Relaxed structures: amorphous Fe61Co14Ga14Ta11

A learned potential made each cell by melting and quenching, and DFT then relaxed it at 0 K.

A cell of the glass, with its volume free (Co13Fe60Ga14Ta11), relaxed in r2SCAN:
98
Lattice="10.8224 0 0 0 10.8224 0 0 0 10.8224" pbc="T T T"
Co 6.826 8.715 0.027
Co 2.372 4.054 0.236
Fe 4.631 10.731 0.216
Fe 0.299 3.032 0.254
Fe 2.502 6.493 0.348
Fe 2.771 8.913 0.433
Co 7.593 0.168 0.516
Fe 8.426 2.413 0.623
Ga 2.219 0.674 0.696
Ta 8.993 4.92 0.748
Ga 10.277 0.838 1.128
Fe 6.335 3.848 1.07
Fe 0.132 7.226 1.15
Fe 9.341 9.439 1.279
Fe 4.006 2.597 1.368
Ta 5.002 7.654 1.488
Fe 4.231 5.177 1.556
Ga 8.153 7.435 1.823
Fe 0.941 9.808 2.014
Fe 6.2 1.577 2.098
Ta 1.015 5.024 2.121
Ga 6.115 9.958 2.121
Fe 1.533 2.173 2.466
Fe 10.046 2.934 2.503
Co 6.81 5.65 2.548
Fe 3.484 10.067 2.476
Ta 2.439 7.619 2.787
Co 8.353 0.997 2.865
Fe 7.773 3.41 2.89
Co 5.396 3.696 3.236
Fe 10.407 8.089 3.315
Ga 9.341 5.235 3.486
Fe 8.206 9.393 3.512
Fe 10.665 0.697 3.651
Ga 4.338 1.536 3.727
Ga 3.024 3.722 3.956
Ta 4.669 5.976 4.038
Fe 5.521 8.45 4.066
Co 7.677 7.173 4.272
Fe 0.532 3.491 4.401
Ga 1.438 9.607 4.411
Fe 6.24 10.776 4.414
Co 6.776 2.213 4.651
Ga 1.805 5.857 4.767
Fe 1.992 1.419 4.865
Fe 9.085 2.779 4.937
Fe 7.156 4.877 4.973
Ga 3.862 10.177 4.971
Fe 8.711 0.381 5.15
Fe 10.366 6.505 5.194
Fe 3.371 7.803 5.43
Fe 9.732 8.922 5.537
Fe 5.244 3.611 5.753
Co 0.178 0.117 5.934
Fe 7.381 9.083 5.975
Fe 5.884 7.024 6.058
Co 4.297 1.383 6.205
Fe 1.916 3.644 6.345
Fe 1.041 8.023 6.305
Fe 3.696 5.363 6.396
Ga 8.344 6.676 6.548
Ta 6.759 0.877 6.811
Ta 10.28 4.629 6.918
Fe 5.246 9.459 6.866
Ga 7.804 3.489 7.104
Fe 10.044 1.877 7.203
Fe 2.818 9.579 7.204
Fe 1.576 6.017 7.328
Ta 1.963 1.262 7.504
Fe 8.896 10.404 7.464
Fe 4.079 7.346 7.678
Fe 3.746 3.263 7.787
Ta 5.828 5.255 8.007
Fe 0.37 9.8 7.972
Co 10.157 7.569 8.098
Co 5.787 2.548 8.305
Fe 4.421 0.528 8.453
Ta 6.933 7.893 8.537
Fe 1.204 3.421 8.675
Fe 8.536 5.614 8.796
Fe 3.014 5.195 8.958
Fe 2.069 7.797 8.976
Ga 8.29 1.425 9.135
Fe 6.61 10.431 9.089
Fe 9.668 3.495 9.211
Fe 4.48 9.045 9.342
Fe 0.139 1.074 9.439
Co 2.352 10.396 9.407
Fe 7.308 3.795 9.705
Fe 8.946 9.765 9.682
Fe 3.2 2.125 9.846
Ta 0.353 5.684 9.784
Fe 4.608 6.777 9.974
Fe 4.782 4.148 10.157
Fe 9.045 7.443 10.315
Ga 0.37 9.116 10.356
Fe 5.967 1.815 10.478
Fe 6.777 6.092 10.74

A cell of the glass, with its volume free (Co15Fe62Ga14Ta11), relaxed in r2SCAN:
102
Lattice="10.9205 0 0 0 10.9205 0 0 0 10.9205" pbc="T T T"
Co 7.991 7.25 0.139
Fe 2.741 0.646 0.236
Fe 0.927 7.39 0.178
Fe 9.971 5.884 0.396
Fe 4.997 1.491 0.512
Ta 0.388 10.181 0.51
Fe 3.423 3.277 0.604
Fe 1.568 4.936 0.565
Ga 8.697 10.164 0.864
Fe 7.545 1.464 1.023
Fe 4.473 5.417 1.005
Fe 2.702 8.985 1.093
Fe 6.171 3.539 1.168
Ga 8.906 3.659 1.295
Fe 6.245 10.337 1.284
Fe 1.05 2.137 1.448
Fe 5.15 7.954 1.446
Fe 9.819 7.982 1.533
Ta 7.057 5.864 1.937
Co 2.704 6.618 1.94
Fe 9.867 1.224 2.14
Fe 4.122 10.571 2.1
Fe 7.616 8.546 2.462
Fe 1.783 10.75 2.535
Fe 3.205 2.006 2.62
Fe 0.173 5.93 2.552
Co 1.01 8.231 2.674
Fe 1.765 4.063 2.792
Fe 5.644 1.517 2.908
Fe 7.771 0.095 3.117
Fe 4.19 4.226 3.055
Co 7.903 2.577 3.207
Fe 10.361 3.303 3.377
Fe 4.857 6.661 3.544
Co 3.207 8.533 3.489
Ta 10.257 9.984 3.497
Co 8.805 5.173 3.698
Fe 9.581 7.441 3.863
Ta 5.557 9.369 3.925
Co 0.974 1.445 3.969
Fe 6.366 4.121 4.088
Fe 2.464 5.967 4.14
Fe 7.134 6.984 4.203
Ga 3.761 0.452 4.416
Co 9.369 1.225 4.691
Fe 1.778 9.912 4.793
Fe 0.102 5.15 4.898
Fe 4.493 2.7 5.019
Fe 0.908 7.572 5.032
Fe 2.315 3.621 5.085
Ta 7.99 9.216 5.214
Ta 6.612 1.119 5.268
Co 4.438 5.231 5.413
Ta 8.57 3.475 5.574
Fe 0.193 2.85 5.734
Fe 3.454 7.646 5.814
Fe 0.163 0.32 6.062
Co 6.997 5.622 6.057
Fe 10.328 9.008 6.104
Ga 9.282 6.641 6.191
Fe 5.867 7.862 6.246
Fe 4.27 9.906 6.291
Ta 2.41 1.35 6.58
Fe 6.019 3.613 6.654
Ga 1.891 5.64 6.661
Fe 8.761 0.184 6.752
Ga 1.794 9.375 7.093
Fe 4.918 1.455 7.242
Fe 3.721 3.734 7.238
Co 10.464 4.684 7.244
Ga 6.505 10.2 7.405
Ga 4.755 5.961 7.711
Fe 7.285 1.837 7.756
Co 0.208 7.557 7.819
Fe 1.438 3.458 7.922
Fe 8.627 8.721 7.87
Ta 9.954 2.006 7.954
Ga 8.054 4.255 8.053
Co 2.616 7.317 8.216
Ga 7.107 6.836 8.321
Fe 4.764 8.449 8.433
Fe 10.582 10.121 8.362
Ga 3.647 10.725 8.638
Fe 9.46 6.327 8.906
Ga 1.226 0.83 9.142
Fe 3.375 2.206 9.155
Fe 0.995 5.699 9.213
Fe 8.399 0.053 9.283
Ta 5.586 3.541 9.38
Fe 3.259 4.83 9.441
Fe 5.919 0.641 9.477
Fe 1.91 9.147 9.625
Ga 10.153 4.002 9.764
Fe 7.974 2.561 9.951
Fe 9.847 8.486 10.003
Ta 6.85 9.022 10.02
Co 1.363 2.993 10.2
Fe 5.681 6.369 10.199
Fe 7.683 4.984 10.401
Ga 3.41 7.211 10.477
Fe 10.094 1.515 10.661
Co 4.482 9.772 10.664

A cell of the glass, with its volume free (Co13Fe60Ga14Ta11), relaxed in r2SCAN:
98
Lattice="10.7916 0 0 0 10.7916 0 0 0 10.7916" pbc="T T T"
Co 8.49 5.113 0.178
Fe 5.711 8.155 0.271
Fe 2.894 3.359 0.59
Ga 1.962 9.819 0.565
Fe 10.095 6.67 0.688
Ga 10.05 9.332 0.663
Ga 0.979 1.868 0.864
Ta 4.836 5.45 0.886
Fe 2.142 5.64 0.931
Fe 3.411 7.817 0.946
Fe 5.072 2.227 1.006
Co 9.574 0.933 1.148
Fe 7.394 1.631 1.051
Ga 7.314 9.63 1.473
Fe 7.188 6.73 1.594
Fe 9.647 3.412 1.66
Fe 4.505 10.059 1.708
Fe 1.044 7.958 1.758
Fe 6.812 3.762 2.23
Fe 2.917 1.057 2.405
Fe 0.451 10.397 2.557
Fe 8.717 5.412 2.695
Ga 5.172 7.776 2.678
Fe 9.204 8.032 2.735
Fe 4.248 3.552 2.76
Fe 0.339 5.968 2.795
Ta 1.728 3.703 2.899
Fe 2.737 9.04 3.031
Fe 8.778 10.652 3.128
Ta 5.924 1.08 3.168
Co 10.728 1.817 3.23
Ta 2.94 6.382 3.281
Fe 5.644 5.446 3.522
Fe 8.369 2.281 3.593
Fe 6.65 9.429 3.804
Fe 10.3 4.138 4.106
Fe 7.239 7.072 4.229
Ga 0.567 8.341 4.203
Fe 1.734 0.038 4.521
Fe 3.569 1.915 4.559
Fe 5.73 3.099 4.634
Ga 4.247 9.989 4.614
Co 9.678 6.579 4.684
Co 3.469 4.435 4.941
Ta 7.896 4.556 4.979
Fe 10.192 0.491 5.087
Fe 4.769 7.355 5.103
Fe 1.284 2.527 5.178
Fe 1.266 5.866 5.192
Fe 7.761 0.68 5.391
Ta 8.841 8.97 5.352
Co 2.599 8.147 5.472
Fe 9.556 2.771 5.912
Fe 5.361 0.775 6.026
Fe 5.692 5.095 6.064
Fe 6.405 8.95 6.107
Co 10.119 5.104 6.502
Fe 0.929 9.592 6.511
Fe 2.842 0.633 6.569
Fe 6.909 2.627 6.608
Fe 8.004 6.581 6.603
Co 10.463 7.566 6.84
Ga 1.768 4.078 6.908
Fe 3.44 5.987 6.868
Ta 4.211 2.974 6.99
Fe 0.557 1.263 7.086
Co 4.288 9.329 7.163
Ga 5.669 7.046 7.493
Co 9.668 10.214 7.452
Fe 6.949 10.731 7.558
Fe 8.901 1.617 7.814
Ga 2.287 8.096 7.939
Ta 8.035 4.337 8.081
Fe 1.04 6.02 8.122
Fe 8.214 8.415 8.058
Fe 10.497 3.519 8.207
Fe 4.39 0.601 8.403
Fe 5.319 4.744 8.504
Fe 1.999 10.422 8.728
Fe 6.598 1.983 8.843
Fe 9.517 6.346 8.883
Fe 6.005 8.963 8.895
Ta 2.05 2.302 8.988
Fe 10.657 8.669 8.999
Co 2.914 4.776 9.221
Fe 4 6.895 9.423
Ga 10.707 0.655 9.488
Co 4.486 2.787 9.579
Fe 6.841 6.367 9.585
Ta 8.266 10.581 9.788
Co 3.823 9.337 9.867
Ga 8.961 2.635 10.115
Fe 1.463 7.235 10.153
Ta 0.366 4.486 10.446
Ga 5.708 0.175 10.489
Ga 6.571 3.809 10.476
Fe 8.207 7.983 10.478
Fe 3.325 0.895 10.728

A cell of the glass, with its volume free (Co15Fe62Ga14Ta11), relaxed in r2SCAN:
102
Lattice="10.9309 0 0 0 10.9309 0 0 0 10.9309" pbc="T T T"
Fe 0.205 4.116 0.097
Fe 1.973 5.781 0.123
Fe 3.628 7.536 0.278
Ga 6.797 0.511 0.549
Fe 9.431 2.186 0.507
Fe 7.082 4.673 0.674
Fe 5.277 9.136 0.656
Fe 4.332 0.514 0.847
Fe 2.217 1.286 0.764
Fe 10.684 6.412 0.85
Ga 10.92 0.206 1.128
Co 7.619 8.99 1.214
Co 10.362 8.799 1.523
Co 5.789 6.615 1.612
Fe 8.44 6.812 1.633
Ta 2.428 9.74 1.716
Fe 9.429 4.445 1.767
Fe 0.592 2.567 1.943
Co 7.414 2.677 1.856
Fe 3.52 5.687 2.125
Fe 1.741 7.327 2.087
Co 5.339 4.265 2.247
Ga 3.117 3.174 2.312
Fe 8.49 10.849 2.32
Fe 1.213 4.892 2.477
Fe 5.324 1.977 2.708
Fe 4.196 8.067 2.713
Ta 5.462 10.387 2.935
Fe 2.935 0.94 3.118
Ga 9.434 2.112 3.178
Ga 7.443 5.039 3.238
Fe 6.72 7.924 3.217
Fe 10.676 6.717 3.284
Fe 0.638 0.506 3.449
Fe 9.115 8.515 3.527
Ga 0.765 9.003 3.903
Fe 10.151 4.282 4.024
Fe 5.226 6.09 4.106
Fe 7.24 1.363 4.208
Fe 3.178 9.91 4.345
Fe 3.471 4.406 4.413
Ta 2.677 7.023 4.57
Ga 9.47 10.698 4.572
Ta 1.299 2.847 4.654
Co 7.282 9.702 4.67
Ga 5.811 3.534 4.838
Fe 8.903 6.192 4.881
Fe 3.987 1.826 4.981
Co 0.933 5.38 5.03
Fe 4.991 8.697 5.031
Co 8.295 3.392 5.086
Ga 5.634 0.179 5.595
Fe 1.684 0.434 5.606
Fe 10.001 1.839 5.707
Ga 6.819 7.341 5.736
Fe 10.758 7.515 5.697
Fe 8.82 8.775 6.168
Co 1.753 9.018 6.295
Fe 7.255 5.019 6.442
Fe 4.751 5.312 6.501
Fe 8.061 0.37 6.55
Ga 2.413 4.382 6.698
Fe 10.583 10.333 6.716
Ta 10.342 4.603 6.789
Co 3.967 7.686 6.853
Co 2.919 2.093 7.059
Fe 1.531 6.645 7.108
Ta 3.8 10.395 7.295
Fe 0.59 2.359 7.357
Fe 6.412 9.43 7.353
Ga 8.151 2.813 7.454
Ta 5.474 2.046 7.574
Ta 8.537 6.876 8.009
Fe 5.969 6.962 8.047
Co 10.804 8.279 8.023
Ga 1.438 0.171 8.163
Fe 8.894 9.68 8.372
Fe 9.745 1.136 8.517
Co 2.248 8.471 8.547
Co 4.018 3.736 8.711
Ta 3.309 6.096 8.85
Fe 7.328 0.667 8.866
Fe 1.432 4.021 8.913
Ta 6.424 4.625 8.894
Fe 9.811 3.586 9.132
Fe 0.145 6.122 9.207
Fe 4.631 8.53 9.175
Fe 3.163 1.58 9.352
Fe 5.154 0.047 9.529
Fe 6.998 9.198 9.718
Fe 0.081 10.038 9.798
Fe 7.667 2.726 10.032
Fe 0.571 1.754 10.062
Fe 2.967 10.103 10.098
Fe 8.911 5.446 10.31
Fe 6.776 6.935 10.422
Fe 9.349 8.027 10.353
Ga 1.176 8.091 10.654
Fe 8.962 10.658 10.652
Ta 5.205 2.731 10.822
Co 4.662 5.299 10.841
Fe 2.641 3.571 10.901
